Relaxed structures: Si0.1875Ge0.8125/Si0.5Ge0.5 on Ge(001)

Each layer is strained to the substrate's lattice, and an alloy is one quasirandom cell.

A superlattice of the two layers (Ge61Si35), relaxed in r2SCAN:
96
Lattice="7.9903 0 0 0 7.9903 0 0 0 33.0558" pbc="T T T"
Ge 3.996 3.994 0.669
Ge 7.989 3.994 0.697
Ge 4.021 7.989 0.689
Ge 7.964 7.989 0.717
Ge 1.999 0.033 2.106
Ge 1.999 3.961 2.099
Ge 5.991 4.029 2.098
Si 5.991 7.958 2.095
Si 1.992 2.002 3.493
Ge 5.998 1.97 3.45
Ge 1.991 5.987 3.481
Si 5.997 6.02 3.461
Ge 3.979 2 4.843
Ge 4.028 5.993 4.842
Ge 0.016 1.999 4.882
Ge 7.955 5.994 4.881
Ge 3.995 0.001 6.246
Si 7.989 0.001 6.241
Ge 4.027 3.996 6.265
Si 7.96 3.996 6.258
Ge 6.023 0.005 7.623
Ge 1.967 4 7.627
Si 6.023 3.992 7.625
Ge 1.966 7.986 7.623
Ge 1.986 1.992 9.045
Ge 6.005 2.025 9.014
Ge 1.987 5.999 9.045
Ge 6.005 5.966 9.014
Ge 4.009 1.996 10.435
Ge 4.002 5.994 10.435
Ge 7.977 1.995 10.458
Ge 7.985 5.994 10.458
Ge 3.996 3.995 11.847
Ge 0 3.995 11.859
Ge 4.03 7.989 11.868
Ge 7.956 7.989 11.882
Ge 1.999 0.025 13.267
Ge 1.999 3.97 13.266
Ge 5.992 4.02 13.266
Si 5.991 7.967 13.277
Si 1.998 2.001 14.645
Ge 5.994 1.976 14.636
Si 5.993 6.014 14.626
Ge 1.997 5.989 14.656
Ge 0.03 2.017 16.034
Ge 3.967 2.018 16.026
Ge 4.033 5.974 16.026
Ge 7.952 5.975 16.034
Ge 0 0.001 17.448
Ge 3.995 0.001 17.431
Si 4.001 3.996 17.402
Si 7.985 3.996 17.416
Si 2.005 4.026 18.715
Si 5.986 3.965 18.725
Si 5.985 0.029 18.792
Si 2.005 7.962 18.792
Ge 2.023 2.018 20.089
Si 5.967 2.015 20.094
Si 2.023 5.974 20.09
Ge 5.968 5.975 20.093
Si 4.023 2.031 21.452
Ge 7.96 2.031 21.466
Ge 0.032 5.96 21.465
Si 3.966 5.96 21.451
Ge 3.994 0 22.786
Si 0 3.995 22.848
Si 3.995 3.995 22.787
Ge 0 0 22.852
Ge 2.016 0.031 24.24
Ge 2.014 3.963 24.178
Ge 5.976 4.027 24.178
Ge 5.974 7.96 24.24
Si 2.029 2.017 25.599
Ge 5.962 2.018 25.6
Ge 2.028 5.973 25.599
Si 5.961 5.973 25.6
Ge 0.032 2.032 26.962
Si 3.966 2.032 26.956
Si 4.023 5.958 26.956
Ge 7.959 5.958 26.962
Ge 3.995 0 28.286
Si 3.993 3.995 28.302
Ge 0 0 28.352
Si 0.002 3.995 28.362
Si 5.974 3.965 29.641
Si 5.972 0.027 29.674
Si 2.016 4.023 29.652
Si 2.018 7.962 29.676
Ge 2.034 1.997 31.002
Si 5.956 2.002 30.991
Si 2.035 5.992 31
Ge 5.957 5.986 30.993
Ge 7.954 1.994 32.35
Ge 0.029 5.994 32.35
Si 4.028 1.995 32.371
Si 3.97 5.993 32.371
